Relaxed crystal structures

RuAsTe (P21/c), relaxed in r2SCANh:
{"group": "P2_1/c", "cell": {"a": 6.365, "b": 6.306, "c": 6.41, "beta": 113.41}, "sites": [["Ru", "4e", 0.2151, 0.0088, 0.2056], ["As", "4e", 0.1466, 0.1429, 0.8303], ["Te", "4e", 0.3434, 0.6238, 0.134]]}

BiAsTe3 (R3m), relaxed in r2SCAN+rVV10:
{"group": "R3m", "cell": {"a": 4.218, "c": 30.792}, "sites": [["Bi", "3a", 0, 0, 0.403], ["As", "3a", 0, 0, 0.6092], ["Te", "3a", 0, 0, 0.0005], ["Te", "3a", 0, 0, 0.7954], ["Te", "3a", 0, 0, 0.2273]]}
